Relaxed point defects in YSiTe3 (P-1)

Each is one defect in a periodic cell, named by the atoms that it adds and removes. Nearby atoms may have rearranged, and its site needn't be the most stable one. Unless it was free, the lattice is the bulk crystal's, which may come from another functional.

One interstitial Si atom (Si11Te30Y10, charge -2), loosely relaxed in r2SCAN+rVV10:
51
Lattice="7.976 4.731 6.8381 10.6542 -6.6656 0.0031 7.6836 8.6008 -6.8288" pbc="T T T"
Te 10.639 5.343 -5.221
Te 7.084 7.369 -5.161
Te 14.137 2.981 -5.038
Si 9.075 6.696 -3.77
Y 9.406 3.161 -3.426
Y 13.188 5.423 -3.425
Y 16.708 2.967 -3.267
Y 5.681 5.405 -3.334
Y 13.559 9.857 -3.328
Si 13.253 1.68 -3.035
Si 10.227 8.574 -3.015
Te 15.884 5.643 -2.012
Te 22.935 5.512 -1.757
Te 8.317 5.482 -1.677
Te 11.888 3.264 -1.59
Te 19.313 3.261 -1.565
Te 12.149 7.744 -1.574
Te 19.411 7.847 -1.647
Te 15.18 0.973 -1.523
Te 8.013 1.171 -1.541
Te 4.482 3.265 -1.507
Te 16.045 10.272 -1.497
Te 11.283 -1.25 -1.104
Te 10.373 -4.309 1.343
Si 10.73 -1.809 1.453
Te 6.647 -1.005 1.518
Te 18.282 5.645 1.497
Te 14.261 -1.079 1.609
Te 7.047 3.418 1.6
Te 21.904 3.426 1.588
Te 3.368 1.147 1.738
Te 18.045 1.253 1.745
Te 10.668 1.369 1.71
Te 14.524 3.487 1.665
Te 11.041 5.796 1.654
Te 14.775 7.862 1.76
Si 8.789 -1.516 2.734
Si 16.149 -1.875 3.05
Si 20.056 4.539 2.978
Si 12.911 4.83 3.048
Y 12.565 -3.142 3.193
Y 9.605 3.689 3.304
Y 13.247 1.25 3.408
Y 17.14 3.602 3.526
Y 20.526 1.534 3.579
Si 17.292 -0.009 3.81
Si 9.792 0.24 3.868
Si 14.045 6.664 3.88
Te 19.258 -0.835 5.13
Te 12.126 3.577 5.104
Te 15.723 1.342 5.249

One interstitial Si atom (Si11Te30Y10, charge -4), loosely relaxed in r2SCAN+rVV10:
51
Lattice="7.976 4.731 6.8381 10.6542 -6.6656 0.0031 7.6836 8.6008 -6.8288" pbc="T T T"
Te 10.595 5.331 -5.359
Te 14.309 2.966 -5.234
Te 7.117 7.465 -5.234
Si 9.069 6.663 -3.858
Si 16.559 6.778 -3.69
Y 9.371 3.08 -3.583
Y 13.2 5.399 -3.647
Y 5.708 5.38 -3.426
Y 13.554 9.784 -3.357
Si 13.352 1.633 -3.275
Y 16.732 3.032 -3.316
Si 10.208 8.511 -3.055
Te 11.944 3.249 -1.963
Te 8.349 5.408 -1.781
Te 15.571 5.363 -1.718
Te 23.064 5.421 -1.692
Te 12.105 7.599 -1.667
Te 15.224 0.987 -1.643
Te 8.055 1.179 -1.57
Te 19.316 3.179 -1.579
Te 4.551 3.326 -1.477
Te 15.931 9.731 -1.505
Te 19.578 7.616 -1.395
Te 11.484 -0.94 -1.167
Te 10.814 2.285 1.156
Si 10.869 -0.231 1.447
Te 21.961 3.289 1.541
Te 18.287 5.546 1.472
Te 6.971 -1.05 1.606
Te 10.245 -3.43 1.706
Te 14.286 -1.144 1.656
Te 3.275 1.211 1.746
Te 7.171 3.345 1.714
Te 14.693 7.748 1.726
Te 18.083 1.16 1.816
Te 14.535 3.45 1.755
Te 10.904 5.758 1.959
Si 20.1 4.436 2.946
Si 16.223 -1.939 3.081
Y 12.848 1.113 3.233
Si 12.86 4.71 3.152
Y 12.76 -3.073 3.441
Y 9.636 3.293 3.627
Y 17.177 3.553 3.565
Y 20.54 1.545 3.682
Si 10.158 0.02 3.818
Si 17.302 -0.051 3.918
Si 14.009 6.59 3.905
Te 15.621 1.322 5.161
Te 19.228 -0.808 5.347
Te 12.216 3.451 5.262

One interstitial Si atom (Si11Te30Y10, charge +1, atomic moments summing to 0.5 μB), loosely relaxed in r2SCAN+rVV10:
51
Lattice="7.976 4.731 6.8381 10.6542 -6.6656 0.0031 7.6836 8.6008 -6.8288" pbc="T T T"
Te 10.614 5.393 -5.244
Te 7.125 7.526 -5.241
Te 14.204 3.107 -5.091
Si 12.289 0.018 -3.782
Si 9.034 6.724 -3.794
Si 16.485 6.63 -3.734
Y 16.766 3.134 -3.353
Y 9.419 3.223 -3.447
Y 13.127 5.447 -3.384
Y 5.722 5.497 -3.443
Y 20.453 5.479 -3.293
Si 13.437 1.883 -3.006
Si 10.158 8.57 -2.948
Te 11.54 -1.221 -1.692
Te 23.099 5.416 -1.723
Te 8.278 5.483 -1.708
Te 7.959 1.123 -1.59
Te 15.343 1.073 -1.551
Te 4.483 3.273 -1.623
Te 11.879 3.256 -1.574
Te 15.676 5.457 -1.636
Te 12.133 7.795 -1.596
Te 15.938 9.933 -1.627
Te 19.263 3.257 -1.495
Te 19.469 7.816 -1.486
Si 5.811 1.36 0.234
Te 7.076 3.535 1.519
Te 10.338 -3.317 1.637
Te 6.918 -1.191 1.577
Te 14.141 -1.111 1.616
Te 14.439 3.361 1.605
Te 21.818 3.388 1.604
Te 10.935 5.532 1.569
Te 18.313 5.542 1.649
Te 3.055 1.23 1.733
Te 18.015 1.16 1.703
Te 14.814 7.91 1.652
Te 10.655 1.174 1.76
Si 16.049 -1.903 3.037
Si 12.887 4.782 2.982
Y 5.799 1.165 3.255
Y 20.584 1.194 3.404
Y 16.948 3.451 3.442
Y 13.219 1.214 3.489
Y 9.585 3.492 3.468
Si 14.036 6.679 3.692
Si 17.273 -0.072 3.794
Si 9.877 -0.049 3.853
Te 19.183 -0.857 5.244
Te 12.165 3.634 5.154
Te 15.738 1.283 5.282

One interstitial Si atom (Si11Te30Y10, charge +3, atomic moments summing to 0.6 μB), relaxed in r2SCAN+rVV10:
51
Lattice="7.976 4.731 6.8381 10.6542 -6.6656 0.0031 7.6836 8.6008 -6.8288" pbc="T T T"
Te 10.581 5.309 -5.274
Te 7.152 7.525 -5.272
Te 14.217 3.156 -5.102
Si 12.292 0.085 -3.832
Si 9.096 6.639 -3.773
Si 16.272 6.773 -3.658
Y 9.36 3.119 -3.406
Y 13.038 5.433 -3.398
Y 16.667 3.202 -3.274
Y 5.638 5.367 -3.251
Y 20.523 5.522 -3.327
Y 13.661 9.792 -3.334
Si 13.42 1.936 -3.008
Si 10.134 8.545 -2.949
Te 11.571 -1.179 -1.745
Te 23.097 5.43 -1.701
Te 8.281 5.492 -1.687
Te 7.951 1.1 -1.568
Te 15.337 1.12 -1.552
Te 4.429 3.206 -1.563
Te 11.856 3.275 -1.56
Te 19.259 3.289 -1.559
Te 15.589 5.519 -1.601
Te 12.091 7.799 -1.576
Te 16.1 9.964 -1.563
Te 19.519 7.784 -1.529
Si 11.302 -5.513 0.807
Te 10.292 -3.171 1.64
Te 6.794 -1.108 1.576
Te 14.232 -1.145 1.583
Te 7.021 3.34 1.565
Te 14.448 3.399 1.579
Te 21.916 3.523 1.577
Te 10.945 5.571 1.567
Te 18.343 5.569 1.565
Te 10.703 1.035 1.654
Te 3.163 1.118 1.66
Te 18.02 1.175 1.711
Te 14.741 7.915 1.744
Si 16.144 -1.954 3.021
Si 12.883 4.77 2.996
Y 9.649 3.363 3.246
Y 20.675 1.35 3.279
Y 13.28 1.211 3.408
Y 16.95 3.543 3.419
Si 9.957 -0.056 3.818
Si 17.184 -0.014 3.771
Si 14.017 6.622 3.822
Te 8.654 5.771 5
Te 12.12 3.522 5.079
Te 15.757 1.333 5.307

One interstitial Si atom (Si11Te30Y10, charge -1, atomic moments summing to 0.5 μB), loosely relaxed in r2SCAN+rVV10:
51
Lattice="7.976 4.731 6.8381 10.6542 -6.6656 0.0031 7.6836 8.6008 -6.8288" pbc="T T T"
Te 10.64 5.333 -5.224
Te 7.067 7.358 -5.159
Te 14.163 3.003 -5.048
Si 16.479 7.057 -4.031
Si 12.135 -0.091 -3.775
Si 9.071 6.687 -3.777
Y 9.407 3.177 -3.406
Y 13.195 5.449 -3.431
Y 5.683 5.394 -3.312
Y 13.569 9.864 -3.344
Y 16.7 2.956 -3.246
Si 13.307 1.78 -2.994
Si 10.238 8.56 -3.027
Te 15.885 5.627 -1.966
Te 22.947 5.527 -1.761
Te 8.319 5.493 -1.669
Te 19.42 7.835 -1.664
Te 11.898 3.318 -1.565
Te 19.329 3.262 -1.581
Te 12.159 7.762 -1.574
Te 15.2 0.989 -1.492
Te 8.012 1.175 -1.528
Te 4.476 3.245 -1.501
Te 16.046 10.257 -1.494
Te 11.394 -1.206 -1.317
Te 10.417 -4.327 1.345
Si 10.635 -1.857 1.362
Te 6.696 -1.005 1.514
Te 14.225 -1.065 1.583
Te 7.037 3.44 1.587
Te 21.845 3.418 1.648
Te 14.495 3.48 1.64
Te 18.293 5.603 1.559
Te 11.046 5.764 1.634
Te 3.384 1.133 1.725
Te 18.042 1.281 1.748
Te 10.653 1.379 1.698
Te 14.777 7.864 1.771
Si 16.121 -1.867 3.02
Si 12.908 4.822 3.057
Y 12.634 -3.157 3.223
Y 9.591 3.673 3.315
Y 13.226 1.267 3.408
Y 20.555 1.391 3.548
Y 17.028 3.588 3.52
Si 17.251 0.005 3.79
Si 9.799 0.243 3.859
Si 14.047 6.657 3.884
Te 19.192 -0.86 5.126
Te 12.111 3.579 5.112
Te 15.701 1.345 5.265

One interstitial Si atom (Si11Te30Y10, charge -3, atomic moments summing to 0.5 μB), relaxed in r2SCAN+rVV10:
51
Lattice="7.976 4.731 6.8381 10.6542 -6.6656 0.0031 7.6836 8.6008 -6.8288" pbc="T T T"
Te 10.598 5.348 -5.369
Te 14.309 2.964 -5.225
Te 7.116 7.477 -5.241
Si 9.066 6.673 -3.864
Y 13.208 5.417 -3.67
Si 16.571 6.769 -3.66
Y 9.381 3.104 -3.587
Y 5.714 5.393 -3.435
Y 13.552 9.78 -3.367
Si 13.345 1.654 -3.256
Y 16.732 3.023 -3.301
Si 10.213 8.517 -3.062
Te 11.951 3.283 -1.943
Te 8.35 5.42 -1.783
Te 15.586 5.396 -1.712
Te 23.073 5.414 -1.678
Te 12.112 7.604 -1.675
Te 15.212 0.986 -1.631
Te 8.042 1.198 -1.586
Te 19.326 3.184 -1.58
Te 4.551 3.334 -1.479
Te 15.937 9.733 -1.495
Te 19.601 7.591 -1.388
Te 11.442 -0.951 -1.188
Te 10.725 2.169 1.133
Si 10.972 -0.32 1.459
Te 21.939 3.29 1.543
Te 18.276 5.531 1.471
Te 14.319 -1.144 1.643
Te 7.027 -1.029 1.598
Te 10.239 -3.436 1.707
Te 3.29 1.2 1.728
Te 7.153 3.365 1.714
Te 14.479 3.435 1.741
Te 14.698 7.767 1.709
Te 18.076 1.169 1.83
Te 10.903 5.721 1.924
Si 20.098 4.463 2.937
Si 16.224 -1.934 3.108
Si 12.866 4.75 3.151
Y 12.858 1.091 3.279
Y 12.789 -3.099 3.431
Y 9.618 3.29 3.628
Y 17.125 3.553 3.553
Y 20.542 1.515 3.669
Si 10.171 0.019 3.877
Si 17.298 -0.043 3.93
Si 14.012 6.626 3.89
Te 15.607 1.321 5.172
Te 12.208 3.468 5.241
Te 19.223 -0.811 5.354

One interstitial Te atom (Si10Te31Y10, charge +2), loosely relaxed in r2SCAN+rVV10:
51
Lattice="7.976 4.731 6.8381 10.6542 -6.6656 0.0031 7.6836 8.6008 -6.8288" pbc="T T T"
Te 7.303 7.624 -5.354
Te 10.721 5.402 -5.198
Te 14.25 3.112 -5.108
Si 12.272 0.036 -3.877
Y 5.725 5.559 -3.75
Si 9.087 6.714 -3.81
Si 16.594 6.532 -3.55
Y 16.804 3.07 -3.381
Y 9.43 3.247 -3.441
Y 13.203 5.346 -3.301
Y 13.588 9.637 -3.339
Y 20.432 5.569 -3.164
Si 13.449 1.854 -3.052
Si 10.225 8.491 -2.849
Te 4.377 3.519 -1.978
Te 11.562 -1.256 -1.806
Te 8.178 5.494 -1.792
Te 15.358 0.983 -1.653
Te 23.131 5.402 -1.692
Te 7.834 1.176 -1.646
Te 11.89 3.169 -1.559
Te 19.277 3.219 -1.509
Te 15.75 5.301 -1.529
Te 12.169 7.702 -1.486
Te 16.024 9.905 -1.506
Te 19.58 7.885 -1.352
Te 5.502 1.38 0.47
Te 21.766 3.481 1.405
Te 7.008 3.617 1.53
Te 10.835 5.415 1.494
Te 14.091 -1.117 1.646
Te 17.86 1.168 1.624
Te 14.4 3.358 1.607
Te 18.253 5.573 1.635
Te 14.877 7.862 1.566
Te 10.405 -3.319 1.693
Te 7.068 -1.279 1.788
Te 2.965 1.279 1.795
Te 10.644 1.125 1.855
Si 12.827 4.807 2.931
Si 15.994 -1.85 3.092
Y 20.53 1.232 3.142
Y 16.921 3.481 3.432
Y 13.248 1.235 3.519
Y 9.569 3.472 3.521
Si 13.943 6.743 3.611
Si 17.25 -0.015 3.786
Si 9.955 -0.104 3.974
Te 19.222 -0.765 5.156
Te 12.147 3.681 5.151
Te 15.761 1.328 5.324

One interstitial Te atom (Si10Te31Y10, charge +4), relaxed in r2SCAN+rVV10:
51
Lattice="7.976 4.731 6.8381 10.6542 -6.6656 0.0031 7.6836 8.6008 -6.8288" pbc="T T T"
Te 10.629 5.355 -5.407
Te 7.111 7.544 -5.414
Te 14.151 3.106 -5.205
Si 9.04 6.725 -4.025
Si 16.446 6.783 -3.881
Y 9.45 3.132 -3.633
Y 16.771 3.254 -3.607
Y 5.734 5.534 -3.648
Y 13.119 5.458 -3.508
Y 20.376 5.231 -3.267
Y 13.399 9.673 -3.289
Si 13.29 1.926 -3.135
Si 10.144 8.505 -3.051
Te 8.369 5.449 -1.884
Te 11.485 -1.184 -1.801
Te 15.707 5.522 -1.811
Te 19.604 7.848 -1.763
Te 15.322 1.21 -1.705
Te 16.036 10.025 -1.682
Te 8.021 1.244 -1.616
Te 19.152 3.085 -1.589
Te 4.481 3.255 -1.646
Te 11.846 3.303 -1.646
Te 12.005 7.654 -1.571
Te 22.948 5.338 -1.493
Te 16.312 -1.168 -0.043
Te 18.327 5.503 1.416
Te 10.371 -3.164 1.526
Te 21.793 3.386 1.516
Te 14.388 3.559 1.529
Te 10.93 5.645 1.531
Te 6.818 -1.009 1.55
Te 14.796 7.915 1.566
Te 17.837 1.075 1.748
Te 3.244 1.2 1.725
Te 10.693 1.391 1.688
Te 6.915 3.49 1.804
Te 14.123 -1.04 1.903
Si 20.205 4.751 2.926
Si 12.848 4.937 3.008
Y 20.528 1.267 3.309
Si 16.059 -1.881 3.44
Y 16.869 3.637 3.38
Y 13.2 1.562 3.5
Y 9.631 3.662 3.472
Si 9.92 0.06 3.691
Si 14.17 6.736 3.701
Si 17.223 0.049 4.041
Te 12.146 3.818 5.193
Te 19.263 -0.694 5.315
Te 15.699 1.533 5.355

One interstitial Te atom (Si10Te31Y10, charge -2), loosely relaxed in r2SCAN+rVV10:
51
Lattice="7.976 4.731 6.8381 10.6542 -6.6656 0.0031 7.6836 8.6008 -6.8288" pbc="T T T"
Te 7.249 7.674 -5.143
Te 14.211 3.212 -5.022
Te 10.516 5.297 -4.992
Si 12.317 0.081 -3.817
Si 16.474 6.722 -3.685
Y 5.79 5.535 -3.574
Si 9.123 6.926 -3.552
Y 16.761 3.195 -3.251
Y 13.093 5.567 -3.305
Y 9.353 3.148 -3.195
Si 13.452 1.917 -2.988
Y 20.469 5.272 -3.023
Si 10.312 8.843 -2.822
Te 4.552 3.29 -1.938
Te 11.596 -1.228 -1.767
Te 15.866 10.024 -1.686
Te 7.794 1.046 -1.642
Te 15.333 1.006 -1.582
Te 8.162 5.511 -1.626
Te 15.656 5.54 -1.596
Te 23.188 5.534 -1.595
Te 11.928 3.249 -1.496
Te 12.172 7.758 -1.423
Te 19.491 7.921 -1.444
Te 19.053 3.195 -1.285
Te 13.946 -4.109 1.212
Te 3.463 -0.16 1.222
Te 10.874 5.544 1.403
Te 14.524 3.322 1.49
Te 21.846 3.519 1.51
Te 7.025 3.483 1.608
Te 15.004 7.968 1.583
Te 6.904 -1.094 1.682
Te 17.989 1.202 1.685
Te 18.346 5.679 1.672
Te 10.388 -3.266 1.798
Te 14.213 -0.96 1.815
Te 10.664 1.164 1.762
Si 12.887 4.787 2.719
Si 16.171 -1.848 3.126
Y 5.363 1.228 3.225
Y 20.629 1.235 3.232
Y 9.524 3.528 3.38
Y 16.968 3.534 3.403
Y 13.214 1.323 3.513
Si 14.064 6.642 3.5
Si 17.323 0.022 3.849
Si 9.874 0.026 3.914
Te 12.164 3.779 4.933
Te 19.313 -0.733 5.204
Te 15.788 1.413 5.306

One interstitial Te atom (Si10Te31Y10, charge -4), loosely relaxed in r2SCAN+rVV10:
51
Lattice="7.976 4.731 6.8381 10.6542 -6.6656 0.0031 7.6836 8.6008 -6.8288" pbc="T T T"
Te 13.028 2.545 -5.386
Te 15.44 3.833 -5.384
Te 10.575 5.443 -5.176
Te 17.848 0.977 -5.01
Y 13.277 5.237 -3.658
Si 16.477 6.805 -3.682
Si 9.101 6.781 -3.649
Y 9.339 3.166 -3.443
Y 5.703 5.499 -3.318
Si 13.009 1.512 -3.023
Y 17.045 3.227 -2.991
Si 10.348 8.586 -2.91
Te 15.151 1.147 -1.701
Te 12.355 7.703 -1.717
Te 19.61 7.931 -1.658
Te 7.992 1.07 -1.642
Te 11.816 3.226 -1.601
Te 4.469 3.278 -1.552
Te 8.31 5.485 -1.627
Te 15.635 5.601 -1.604
Te 16.082 10.108 -1.578
Te 19.615 3.377 -1.383
Te 11.439 -1.368 -1.277
Te 23.281 5.44 -1.261
Te 14.208 -0.939 1.439
Te 7.27 3.437 1.442
Te 14.518 3.551 1.537
Te 18.098 5.74 1.477
Te 18.018 1.056 1.646
Te 11.011 5.713 1.594
Te 6.935 -0.953 1.663
Te 10.61 1.227 1.665
Te 21.971 3.395 1.708
Te 14.731 7.968 1.748
Te 3.248 1.18 1.756
Te 10.571 -3.151 1.958
Si 16.017 -2.212 2.893
Si 12.928 4.857 2.979
Si 19.947 4.269 3.108
Y 13.257 1.282 3.209
Y 17.2 3.512 3.344
Y 9.598 3.615 3.348
Y 5.844 1.552 3.4
Y 13.306 -3.019 3.546
Y 20.476 1.377 3.471
Si 17.159 -0.288 3.646
Si 9.929 0.101 3.835
Si 14.037 6.698 3.836
Te 15.718 1.339 4.947
Te 12.192 3.578 5.037
Te 19.115 -0.86 5.181

One interstitial Te atom (Si10Te31Y10, charge +3, atomic moments summing to 0.6 μB), loosely relaxed in r2SCAN+rVV10:
51
Lattice="7.976 4.731 6.8381 10.6542 -6.6656 0.0031 7.6836 8.6008 -6.8288" pbc="T T T"
Te 10.568 5.37 -5.305
Te 7.034 7.493 -5.332
Te 14.158 3.134 -5.177
Si 9.02 6.812 -3.961
Si 16.411 6.778 -3.852
Si 12.233 0.005 -3.846
Y 16.826 3.302 -3.602
Y 9.402 3.106 -3.542
Y 5.674 5.435 -3.507
Y 13.105 5.506 -3.474
Y 13.416 9.782 -3.403
Y 20.413 5.394 -3.314
Si 13.265 1.95 -3.137
Si 10.156 8.613 -3.049
Te 8.449 5.514 -1.787
Te 15.679 5.504 -1.777
Te 11.54 -1.148 -1.7
Te 15.358 1.348 -1.689
Te 4.412 3.06 -1.655
Te 15.973 10.042 -1.675
Te 19.197 3.23 -1.586
Te 11.845 3.333 -1.617
Te 23.023 5.482 -1.644
Te 12.039 7.773 -1.592
Te 19.496 7.843 -1.65
Te 7.981 1.226 -1.544
Te 16.498 -0.951 -0.233
Te 10.357 -3.115 1.52
Te 6.802 -1.031 1.541
Te 18.289 5.496 1.532
Te 10.97 5.626 1.545
Te 14.179 -1.087 1.604
Te 14.451 3.427 1.55
Te 21.804 3.398 1.566
Te 6.994 3.506 1.6
Te 3.207 1.248 1.689
Te 10.642 1.268 1.685
Te 14.764 7.872 1.663
Te 17.988 1.31 1.792
Si 12.87 4.775 2.98
Si 16.105 -1.847 3.183
Y 20.555 1.225 3.415
Y 13.192 1.346 3.417
Y 9.605 3.599 3.398
Y 16.866 3.602 3.526
Si 14.083 6.602 3.745
Si 9.866 0.036 3.76
Si 17.247 0.053 3.899
Te 12.123 3.628 5.127
Te 19.176 -0.799 5.271
Te 15.661 1.386 5.318

One interstitial Te atom (Si10Te31Y10, charge +1, atomic moments summing to 0.6 μB), loosely relaxed in r2SCAN+rVV10:
51
Lattice="7.976 4.731 6.8381 10.6542 -6.6656 0.0031 7.6836 8.6008 -6.8288" pbc="T T T"
Te 7.248 7.574 -5.307
Te 10.682 5.373 -5.171
Te 14.25 3.145 -5.099
Si 12.288 0.05 -3.872
Si 9.051 6.672 -3.763
Y 5.717 5.524 -3.677
Si 16.591 6.571 -3.563
Y 16.797 3.089 -3.367
Y 9.396 3.192 -3.404
Y 13.19 5.399 -3.305
Y 20.46 5.583 -3.186
Si 13.452 1.878 -3.05
Si 10.193 8.475 -2.865
Te 4.401 3.493 -1.887
Te 11.572 -1.209 -1.782
Te 23.14 5.425 -1.698
Te 8.172 5.452 -1.739
Te 15.354 1.007 -1.636
Te 7.837 1.152 -1.588
Te 11.896 3.196 -1.56
Te 19.279 3.233 -1.513
Te 15.743 5.341 -1.537
Te 12.198 7.79 -1.543
Te 16.038 9.927 -1.546
Te 19.602 7.911 -1.409
Te 5.179 1.106 0.475
Te 21.787 3.47 1.439
Te 10.907 5.494 1.5
Te 14.184 -1.184 1.613
Te 14.446 3.406 1.584
Te 7.113 3.605 1.599
Te 18.29 5.586 1.612
Te 14.848 7.843 1.614
Te 10.396 -3.307 1.694
Te 2.749 1.233 1.748
Te 17.905 1.212 1.672
Te 7.06 -1.236 1.779
Te 10.644 1.095 1.774
Si 12.847 4.794 2.95
Si 16.115 -1.854 3.085
Y 20.551 1.24 3.211
Y 5.929 1.165 3.382
Y 13.281 1.196 3.384
Y 9.555 3.485 3.427
Y 16.929 3.531 3.454
Si 13.96 6.709 3.688
Si 17.27 0.018 3.826
Si 9.967 -0.068 3.932
Te 12.116 3.497 5.036
Te 19.249 -0.77 5.179
Te 15.741 1.369 5.305

One interstitial Te atom (Si10Te31Y10, charge -1, atomic moments summing to 0.5 μB), loosely relaxed in r2SCAN+rVV10:
51
Lattice="7.976 4.731 6.8381 10.6542 -6.6656 0.0031 7.6836 8.6008 -6.8288" pbc="T T T"
Te 7.243 7.622 -5.154
Te 14.209 3.198 -5.043
Te 10.541 5.268 -5.024
Si 12.321 0.072 -3.817
Si 16.463 6.726 -3.692
Y 5.762 5.512 -3.566
Si 9.06 6.765 -3.557
Y 16.767 3.188 -3.31
Y 13.111 5.516 -3.293
Y 9.364 3.112 -3.234
Si 13.459 1.913 -2.993
Y 20.436 5.464 -3.043
Si 10.292 8.639 -2.875
Te 4.538 3.3 -1.911
Te 11.599 -1.226 -1.762
Te 15.848 10.03 -1.69
Te 15.357 1.033 -1.587
Te 7.817 1.053 -1.618
Te 8.149 5.429 -1.606
Te 15.684 5.512 -1.601
Te 23.169 5.52 -1.618
Te 11.923 3.234 -1.498
Te 19.177 3.205 -1.419
Te 12.206 7.797 -1.446
Te 19.447 7.962 -1.419
Te 13.974 -4.017 1.259
Te 3.345 -0.072 1.311
Te 10.911 5.546 1.427
Te 14.493 3.336 1.536
Te 21.848 3.516 1.502
Te 7.036 3.509 1.59
Te 18.352 5.638 1.647
Te 14.984 7.946 1.589
Te 6.885 -1.114 1.675
Te 17.985 1.205 1.69
Te 10.377 -3.23 1.764
Te 14.236 -0.903 1.799
Te 10.67 1.184 1.766
Si 12.891 4.811 2.795
Si 16.179 -1.831 3.121
Y 20.63 1.246 3.232
Y 5.447 1.253 3.192
Y 9.514 3.542 3.386
Y 16.966 3.533 3.419
Y 13.211 1.334 3.543
Si 14.076 6.661 3.55
Si 9.85 0.043 3.894
Si 17.329 0.033 3.86
Te 12.142 3.765 4.993
Te 19.315 -0.722 5.213
Te 15.79 1.407 5.323

Y in place of one Si atom (Si9Te30Y11, charge +1), loosely relaxed in r2SCAN+rVV10:
50
Lattice="7.976 4.731 6.8381 10.6542 -6.6656 0.0031 7.6836 8.6008 -6.8288" pbc="T T T"
Te 10.561 5.305 -5.22
Te 7.064 7.461 -5.222
Te 14.169 3.078 -5.13
Si 12.301 0.025 -3.798
Si 8.994 6.682 -3.8
Y 16.731 7.277 -3.569
Y 9.362 3.115 -3.407
Y 16.749 3.216 -3.434
Y 5.687 5.423 -3.384
Y 13.151 5.434 -3.415
Si 13.448 1.884 -3.013
Si 10.154 8.546 -3.024
Te 23.032 5.387 -1.806
Te 11.545 -1.205 -1.688
Te 8.271 5.442 -1.701
Te 7.955 1.037 -1.559
Te 15.369 1.101 -1.582
Te 4.424 3.18 -1.574
Te 11.87 3.236 -1.589
Te 19.276 3.291 -1.599
Te 15.609 5.386 -1.606
Te 12.118 7.788 -1.615
Te 15.95 9.932 -1.625
Te 19.496 7.743 -1.535
Te 6.95 3.392 1.447
Te 10.366 -3.313 1.53
Te 14.232 -1.168 1.49
Te 6.685 -1.116 1.482
Te 10.974 5.553 1.543
Te 3.142 1.071 1.613
Te 14.433 3.335 1.584
Te 21.828 3.384 1.591
Te 18.352 5.537 1.584
Te 18.021 1.17 1.7
Te 14.696 7.72 1.79
Te 10.69 1.181 1.863
Si 16.121 -1.927 3.007
Si 12.83 4.651 2.994
Y 5.711 1.116 3.196
Y 9.309 3.712 3.248
Y 12.765 -3.264 3.253
Y 13.548 1.072 3.355
Y 20.605 1.242 3.396
Y 16.984 3.52 3.419
Si 17.282 -0.06 3.79
Si 13.965 6.51 3.891
Si 10.621 1.135 4.386
Te 11.985 3.33 5.14
Te 19.204 -0.832 5.249
Te 15.804 1.32 5.321

Y in place of one Si atom (Si9Te30Y11, charge +3), loosely relaxed in r2SCAN+rVV10:
50
Lattice="7.976 4.731 6.8381 10.6542 -6.6656 0.0031 7.6836 8.6008 -6.8288" pbc="T T T"
Te 7.085 7.526 -5.409
Te 10.554 5.346 -5.322
Te 14.077 3.128 -5.201
Si 8.979 6.748 -3.934
Te 16.102 7.235 -3.938
Y 5.645 5.393 -3.621
Y 9.194 3.174 -3.504
Y 16.526 2.839 -3.395
Y 12.842 5.181 -3.282
Si 13.309 1.788 -3.157
Si 10.194 8.618 -3.234
Te 12.19 7.854 -1.857
Te 11.571 -1.176 -1.834
Te 8.209 5.563 -1.841
Te 15.12 0.819 -1.68
Te 11.645 2.979 -1.661
Te 4.436 3.351 -1.673
Te 23.139 5.531 -1.728
Te 7.901 1.159 -1.576
Te 19.263 3.198 -1.628
Y 17.63 5.777 -1.583
Te 19.595 7.979 -1.599
Te 16.049 10.079 -1.649
Te 15.069 4.689 -1.406
Te 21.779 3.345 1.362
Te 11.015 5.602 1.449
Te 7.058 3.536 1.472
Te 18.184 5.545 1.531
Te 14.266 -0.945 1.587
Te 3.283 1.311 1.57
Te 10.887 1.435 1.612
Te 14.681 7.756 1.6
Te 17.946 1.249 1.694
Te 14.456 3.444 1.686
Te 10.198 -3.284 1.913
Si 20.232 4.667 2.81
Si 16.196 -1.788 2.998
Si 12.82 4.794 3.039
Y 13.022 -3.038 3.296
Y 20.591 1.226 3.285
Y 5.87 1.441 3.307
Y 9.574 3.698 3.308
Y 13.351 1.404 3.47
Y 16.902 3.513 3.516
Si 10.052 0.354 3.68
Si 17.326 0.051 3.845
Si 13.957 6.651 3.809
Te 19.26 -0.751 5.237
Te 12.034 3.619 5.153
Te 15.778 1.347 5.376

Y in place of one Si atom (Si9Te30Y11, charge -1), relaxed in r2SCAN+rVV10:
50
Lattice="7.976 4.731 6.8381 10.6542 -6.6656 0.0031 7.6836 8.6008 -6.8288" pbc="T T T"
Te 10.544 5.334 -5.195
Te 7.092 7.496 -5.171
Te 14.201 3.107 -5.095
Si 12.303 0.049 -3.794
Si 9.022 6.717 -3.749
Y 9.373 3.16 -3.389
Y 16.776 3.219 -3.381
Y 5.701 5.459 -3.37
Y 13.125 5.477 -3.408
Y 13.52 9.747 -3.367
Y 20.431 5.474 -3.299
Si 13.448 1.907 -2.995
Si 10.175 8.576 -2.944
Te 15.738 5.639 -1.924
Te 11.55 -1.232 -1.731
Te 8.267 5.465 -1.663
Te 23.102 5.48 -1.673
Te 7.944 1.074 -1.611
Te 4.46 3.22 -1.609
Te 11.879 3.266 -1.573
Te 15.357 1.115 -1.549
Te 19.254 3.259 -1.495
Te 12.095 7.754 -1.511
Te 16.025 10.105 -1.452
Te 19.75 7.902 -1.344
Te 10.639 -3.698 1.433
Te 6.223 -1.022 1.362
Te 10.948 5.524 1.519
Te 14.191 -1.126 1.64
Te 7.004 3.352 1.592
Te 14.445 3.39 1.56
Te 21.849 3.427 1.603
Te 18.361 5.581 1.602
Te 18.021 1.175 1.678
Te 14.781 7.872 1.72
Te 10.621 1.033 1.812
Te 3.241 1.244 1.846
Y 8.899 -1.575 2.264
Si 16.131 -1.924 3.047
Si 12.868 4.761 2.964
Y 20.617 1.181 3.35
Y 13.235 1.232 3.436
Y 9.546 3.446 3.355
Y 16.948 3.509 3.39
Si 17.301 -0.054 3.781
Si 14.008 6.616 3.776
Si 9.949 -0.092 4.259
Te 19.247 -0.889 5.139
Te 12.096 3.57 5.053
Te 15.775 1.332 5.251
